Relaxed crystal structures

Ba3Zn3Bi4 (R-3m), relaxed in r2SCAN:
{"group": "R-3m", "cell": {"a": 4.956, "c": 46.458}, "sites": [["Ba", "3a", 0, 0, 0], ["Ba", "6c", 0, 0, 0.1029], ["Zn", "3b", 0, 0, 0.5], ["Zn", "6c", 0, 0, 0.2663], ["Bi", "6c", 0, 0, 0.1933], ["Bi", "6c", 0, 0, 0.3817]]}

Ba3Zn3Bi4 (I-43d), relaxed in r2SCAN:
{"group": "I-43d", "cell": {"a": 10.766}, "sites": [["Ba", "12a", 0.375, 0, 0.25], ["Zn", "12b", 0.875, 0, 0.25], ["Bi", "16c", 0.0777, 0.0777, 0.0777]]}

Ba3Zn3Bi4 (C2/c), relaxed in r2SCAN:
{"group": "C2/c", "cell": {"a": 13.987, "b": 11.852, "c": 8.334, "beta": 99.13}, "sites": [["Ba", "8f", 0.1569, 0.1083, 0.6246], ["Ba", "4e", 0, 0.3812, 0.25], ["Zn", "8f", 0.3043, 0.1226, 0.0329], ["Zn", "4e", 0, 0.6921, 0.25], ["Bi", "8f", 0.1009, 0.1784, 0.0174], ["Bi", "8f", 0.3391, 0.0837, 0.37]]}

Ba3Zn3Bi4 (Pnna), relaxed in r2SCAN:
{"group": "Pnna", "cell": {"a": 7.685, "b": 14.838, "c": 12.104}, "sites": [["Ba", "8e", 0.5024, 0.1291, 0.1183], ["Ba", "4c", 0.25, 0, 0.3879], ["Zn", "8e", 0.9308, 0.2028, 0.377], ["Zn", "4c", 0.25, 0, 0.6936], ["Bi", "8e", 1.0008, 0.1113, 0.1759], ["Bi", "8e", 0.5927, 0.1494, 0.4121]]}

Ba3Zn3Bi4 (Pnna), relaxed in r2SCAN:
{"group": "Pnna", "cell": {"a": 7.443, "b": 15.541, "c": 11.793}, "sites": [["Ba", "8e", 0.9256, 0.3879, 0.3742], ["Ba", "4c", 0.25, 0, 0.4109], ["Zn", "8e", 0.0803, 0.2108, 0.6213], ["Zn", "4d", 0.2092, 0.25, 0.25], ["Bi", "8e", 0.4495, 0.38, 0.3203], ["Bi", "8e", -0.0557, 0.1692, 0.4091]]}

K3Ga3As4 (Pnna), no spin, relaxed in r2SCAN:
{"group": "Pnna", "cell": {"a": 6.234, "b": 14.852, "c": 12.058}, "sites": [["K", "8e", 1.0363, 0.4233, 0.3582], ["K", "4c", 0.25, 0, 0.5842], ["Ga", "8e", 0.3267, 0.2479, 0.5231], ["Ga", "4d", 0.3418, 0.25, 0.25], ["As", "8e", 0.5441, 0.345, 0.3842], ["As", "8e", 0.1184, 0.1586, 0.3861]]}

Ba3Zn3Bi4 (Pnma), relaxed in r2SCAN:
{"group": "Pnma", "cell": {"a": 8.553, "b": 11.49, "c": 13.437}, "sites": [["Ba", "8d", 0.3517, 0.9962, 0.7842], ["Ba", "4c", 0.3942, 0.25, 0.0507], ["Zn", "8d", 0.0172, 0.1133, 0.0136], ["Zn", "4c", 0.7808, 0.25, 0.8629], ["Bi", "8d", 0.7076, 0.0446, 0.9566], ["Bi", "4c", 0.9605, 0.25, 0.1811], ["Bi", "4c", 0.1084, 0.25, 0.8373]]}

Ba3Zn3Bi4 (P21/m), relaxed in r2SCAN:
{"group": "P2_1/m", "cell": {"a": 8.362, "b": 4.769, "c": 17.392, "beta": 89.75}, "sites": [["Ba", "2e", 0.2677, 0.25, -0.0003], ["Ba", "2e", 0.2562, 0.25, 0.2699], ["Ba", "2e", 0.7396, 0.75, 0.2712], ["Zn", "2e", 0.9056, 0.25, 0.1352], ["Zn", "2e", 0.5843, 0.25, 0.4362], ["Zn", "2e", 0.0792, 0.75, 0.4384], ["Bi", "2e", 0.5854, 0.25, 0.1364], ["Bi", "2e", 0.084, 0.75, 0.133], ["Bi", "2e", 0.9168, 0.25, 0.3966], ["Bi", "2e", 0.4122, 0.75, 0.4005]]}

Ba3Zn3Bi4 (Cm), relaxed in r2SCAN:
{"group": "Cm", "cell": {"a": 20.05, "b": 4.892, "c": 8.402, "beta": 124.52}, "sites": [["Ba", "2a", 0, 0, 0.5], ["Ba", "2a", 0.1312, 0, 0.1999], ["Ba", "2a", 0.8553, 0, 0.8036], ["Zn", "2a", 0.3665, 0, 0.4558], ["Zn", "2a", 0.3445, 0, 0.1355], ["Zn", "2a", 0.6734, 0, 0.8873], ["Bi", "2a", 0.2082, 0, 0.7693], ["Bi", "2a", 0.7816, 0, 0.3047], ["Bi", "2a", 0.4877, 0, 0.1715], ["Bi", "2a", 0.5097, 0, 0.8198]]}

Ba3Zn3Bi4 (P63mc), relaxed in r2SCAN:
{"group": "P6_3mc", "cell": {"a": 10.046, "c": 8.046}, "sites": [["Ba", "6c", 0.5093, 0.4907, 0], ["Zn", "6c", 0.8844, 0.1156, 0.3745], ["Bi", "6c", 0.1555, 0.8445, 0.219], ["Bi", "2b", "1/3", "2/3", 0.7763]]}

Ba3Zn3Bi4 (P63/mmc), no spin, relaxed in r2SCAN:
{"group": "P6_3/mmc", "cell": {"a": 9.467, "c": 9.765}, "sites": [["Ba", "6g", 0.5, 0, 0], ["Zn", "6h", 0.8596, 0.7192, 0.25], ["Bi", "6h", 0.1777, 0.3554, 0.25], ["Bi", "2d", "1/3", "2/3", 0.75]]}

Ba2ZnBi2 (Pmmn), no spin, relaxed in r2SCAN:
{"group": "Pmmn", "origin": 2, "cell": {"a": 9.199, "b": 4.822, "c": 8.671}, "sites": [["Ba", "4f", 0.0044, 0.25, 0.2673], ["Zn", "2a", 0.25, 0.25, 0.9043], ["Bi", "2a", 0.25, 0.25, 0.5933], ["Bi", "2b", 0.25, 0.75, 0.0734]]}

Ba3Zn3Bi4 (Pnma), relaxed in r2SCAN:
{"group": "Pnma", "cell": {"a": 8.841, "b": 4.763, "c": 31.463}, "sites": [["Ba", "4c", -0.0031, 0.25, 0.0699], ["Ba", "4c", 0.1272, 0.25, 0.7837], ["Ba", "4c", 0.4663, 0.25, 0.0919], ["Zn", "4c", 0.2259, 0.25, 0.2039], ["Zn", "4c", 0.3538, 0.25, 0.9737], ["Zn", "4c", 0.4792, 0.25, 0.829], ["Bi", "4c", 0.0573, 0.25, 0.2802], ["Bi", "4c", 0.2126, 0.25, 0.5179], ["Bi", "4c", 0.2517, 0.25, 0.8901], ["Bi", "4c", 0.2863, 0.25, 0.6543]]}
